Relaxed structures: Fd-3m C(111) on P63mc GaN(0001)B

7 cells of C(111) on 4 of GaN(0001)B, with [12-3] along [11-20]; the film is strained by −4.4% and −4.4% in the plane and +0.2% along its normal. The learned potential PET-MAD placed the film on the substrate, for up to three pairs of terminations. DFT then relaxed up to 6 Å on each side of the interface, with the rest of the substrate held and the rest of the film rigid, and the same atoms of each slab alone.

The interface (C98Ga36H7N36), relaxed in r2SCAN+rVV10:
177
Lattice="6.3647 0 0 3.1824 5.512 0 0 0 51.2" pbc="T T F"
N 3.184 5.51 6.637
Ga 1.424 0.818 7.738
Ga 4.944 0.817 7.738
Ga 3.183 3.868 7.735
N 3.182 1.832 8.164
Ga 6.364 3.672 8.336
N 6.365 1.86 8.617
N 4.795 4.577 8.616
N 7.934 4.577 8.616
Ga 3.182 1.835 10.309
Ga 6.365 1.818 10.543
Ga 4.758 4.6 10.543
Ga 7.971 4.6 10.542
N 1.62 0.933 11.105
N 4.744 0.933 11.104
N 3.182 3.638 11.104
N 6.364 3.672 11.145
Ga 1.591 0.919 13.068
Ga 4.774 0.919 13.068
Ga 3.182 3.675 13.068
Ga 6.365 3.675 13.068
N 3.182 1.837 13.707
N 6.365 1.837 13.707
N 4.774 4.593 13.707
N 7.956 4.593 13.707
Ga 3.182 1.837 15.659
Ga 6.365 1.837 15.659
Ga 4.774 4.593 15.659
Ga 7.956 4.593 15.659
N 1.591 0.919 16.298
N 4.774 0.919 16.298
N 3.182 3.675 16.298
N 6.365 3.675 16.298
Ga 1.591 0.919 18.25
Ga 4.774 0.919 18.25
Ga 3.182 3.675 18.25
Ga 6.365 3.675 18.25
N 3.182 1.837 18.89
N 6.365 1.837 18.89
N 4.774 4.593 18.89
N 7.956 4.593 18.89
Ga 3.182 1.837 20.842
Ga 6.365 1.837 20.842
Ga 4.774 4.593 20.842
Ga 7.956 4.593 20.842
N 1.591 0.919 21.481
N 4.774 0.919 21.481
N 3.182 3.675 21.481
N 6.365 3.675 21.481
Ga 1.591 0.919 23.433
Ga 4.774 0.919 23.433
Ga 3.182 3.675 23.433
Ga 6.365 3.675 23.433
N 3.182 1.837 24.072
N 6.365 1.837 24.072
N 4.774 4.593 24.072
N 7.956 4.593 24.072
Ga 6.308 1.812 26.011
Ga 3.187 1.899 26.011
Ga 4.823 4.558 26.011
Ga 7.955 4.593 26.053
N 1.589 0.918 26.441
N 4.698 0.913 26.731
N 6.406 3.613 26.732
N 3.214 3.743 26.731
Ga 1.589 0.919 28.287
Ga 4.525 0.923 28.725
Ga 6.483 3.46 28.726
Ga 3.307 3.885 28.725
N 6.349 1.426 29.105
N 2.83 2.054 29.108
N 5.134 4.788 29.106
C 6.558 1.225 30.579
C 2.557 1.977 30.584
C 5.209 5.068 30.581
C 4.318 0.387 30.664
C 7.056 3.547 30.663
C 2.951 4.338 30.664
C 4.773 2.759 30.808
C 1.59 0.919 31.042
C 5.679 0.134 31.124
C 2.052 3.286 31.126
C 6.594 4.85 31.125
C 3.879 1.697 31.188
C 6.141 2.51 31.186
C 4.306 4.066 31.189
C 5.687 0.138 32.693
C 1.591 0.92 32.662
C 3.861 1.702 32.73
C 6.145 2.495 32.729
C 2.049 3.275 32.695
C 4.314 4.076 32.731
C 6.587 4.856 32.694
C 2.948 0.652 33.216
C 5.23 1.443 33.231
C 7.508 2.227 33.217
C 3.408 3.021 33.232
C 5.683 3.809 33.231
C 7.957 4.594 33.207
C 3.864 5.391 33.217
C 2.956 0.656 34.768
C 5.229 1.443 34.768
C 7.502 2.231 34.768
C 3.41 3.018 34.768
C 5.683 3.805 34.768
C 7.957 4.593 34.768
C 3.865 5.38 34.768
C 4.319 0.393 35.287
C 6.593 1.181 35.287
C 2.501 1.968 35.287
C 4.774 2.756 35.287
C 7.047 3.543 35.287
C 2.956 4.33 35.287
C 5.229 5.118 35.287
C 4.319 0.393 36.827
C 6.593 1.181 36.827
C 2.501 1.968 36.827
C 4.774 2.756 36.827
C 7.047 3.543 36.827
C 2.956 4.33 36.827
C 5.229 5.118 36.827
C 5.683 0.131 37.346
C 1.592 0.918 37.346
C 3.865 1.706 37.346
C 6.138 2.493 37.346
C 2.046 3.28 37.346
C 4.32 4.068 37.346
C 6.593 4.855 37.346
C 5.683 0.131 38.885
C 1.592 0.918 38.885
C 3.865 1.706 38.885
C 6.138 2.493 38.885
C 2.046 3.28 38.885
C 4.32 4.068 38.885
C 6.593 4.855 38.885
C 2.956 0.656 39.404
C 5.229 1.443 39.404
C 7.502 2.231 39.404
C 3.41 3.018 39.404
C 5.683 3.805 39.404
C 7.957 4.593 39.404
C 3.865 5.38 39.404
C 2.956 0.655 40.943
C 5.229 1.443 40.943
C 7.502 2.23 40.943
C 3.41 3.018 40.943
C 5.684 3.805 40.943
C 7.957 4.593 40.943
C 3.865 5.38 40.943
C 4.32 0.393 41.463
C 6.593 1.181 41.463
C 2.501 1.968 41.463
C 4.774 2.755 41.463
C 7.048 3.543 41.463
C 2.956 4.33 41.463
C 5.229 5.118 41.463
C 4.32 0.393 43.006
C 6.593 1.181 43.006
C 2.501 1.968 43.006
C 4.775 2.756 43.006
C 7.048 3.543 43.006
C 2.956 4.33 43.006
C 5.229 5.118 43.006
C 5.684 0.131 43.501
C 1.592 0.918 43.501
C 3.865 1.706 43.501
C 6.138 2.493 43.501
C 2.047 3.281 43.501
C 4.32 4.068 43.501
C 6.593 4.856 43.501
H 5.685 0.132 44.601
H 1.593 0.919 44.601
H 3.866 1.707 44.601
H 6.139 2.494 44.601
H 2.048 3.282 44.601
H 4.321 4.069 44.601
H 6.594 4.856 44.601

The strained slab of Fd-3m C(111) alone (C98H7), relaxed in r2SCAN+rVV10:
105
Lattice="6.3647 0 0 3.1824 5.512 0 0 0 28" pbc="T T F"
C 3.388 1.183 6.848
C 4.368 2.267 6.864
C 3.895 3.604 6.935
C 7.036 5.358 6.92
C 2.535 3.836 6.955
C 8.399 5.126 6.952
C 2.103 1.472 7.202
C 5.659 1.976 7.188
C 6.059 0.627 7.615
C 1.702 2.823 7.631
C 1.204 0.496 7.792
C 6.543 2.964 7.799
C 6.214 4.428 7.766
C 4.716 4.542 7.779
C 2.042 3.219 9.246
C 5.71 0.187 9.268
C 1.539 0.883 9.343
C 6.188 2.563 9.346
C 4.356 4.111 9.308
C 6.566 4.835 9.278
C 3.877 1.709 9.394
C 3.423 3.019 9.721
C 7.962 4.595 9.694
C 2.953 0.658 9.76
C 5.24 1.475 9.782
C 7.512 2.221 9.86
C 5.69 3.826 9.893
C 3.845 5.375 9.881
C 2.957 0.661 11.376
C 5.23 1.448 11.376
C 7.503 2.236 11.376
C 3.412 3.023 11.376
C 5.685 3.811 11.376
C 7.958 4.598 11.376
C 3.866 5.385 11.376
C 4.321 0.398 11.895
C 6.594 1.186 11.895
C 2.503 1.973 11.895
C 4.776 2.761 11.895
C 7.049 3.548 11.895
C 2.957 4.336 11.895
C 5.23 5.123 11.895
C 4.321 0.398 13.435
C 6.594 1.186 13.435
C 2.503 1.973 13.435
C 4.776 2.761 13.435
C 7.049 3.548 13.435
C 2.957 4.335 13.435
C 5.23 5.123 13.435
C 5.685 0.136 13.954
C 1.593 0.923 13.954
C 3.866 1.711 13.954
C 6.139 2.498 13.954
C 2.048 3.286 13.954
C 4.321 4.073 13.954
C 6.594 4.861 13.954
C 5.685 0.136 15.493
C 1.593 0.923 15.493
C 3.866 1.711 15.493
C 6.139 2.498 15.493
C 2.048 3.286 15.493
C 4.321 4.073 15.493
C 6.594 4.861 15.493
C 2.957 0.661 16.013
C 5.23 1.448 16.013
C 7.503 2.236 16.013
C 3.412 3.023 16.013
C 5.685 3.811 16.013
C 7.958 4.598 16.013
C 3.866 5.385 16.013
C 2.957 0.66 17.551
C 5.23 1.448 17.551
C 7.504 2.235 17.551
C 3.412 3.023 17.551
C 5.685 3.81 17.551
C 7.958 4.598 17.551
C 3.867 5.385 17.551
C 4.321 0.398 18.071
C 6.594 1.186 18.071
C 2.503 1.973 18.071
C 4.776 2.76 18.071
C 7.049 3.548 18.071
C 2.957 4.335 18.071
C 5.231 5.123 18.071
C 4.321 0.398 19.614
C 6.595 1.186 19.614
C 2.503 1.973 19.614
C 4.776 2.761 19.614
C 7.049 3.548 19.614
C 2.958 4.335 19.614
C 5.231 5.123 19.614
C 5.685 0.136 20.109
C 1.593 0.923 20.109
C 3.867 1.711 20.109
C 6.14 2.498 20.109
C 2.048 3.286 20.109
C 4.321 4.073 20.109
C 6.594 4.861 20.109
H 5.686 0.137 21.209
H 1.595 0.924 21.209
H 3.868 1.712 21.209
H 6.141 2.499 21.209
H 2.049 3.287 21.209
H 4.322 4.074 21.209
H 6.596 4.862 21.209
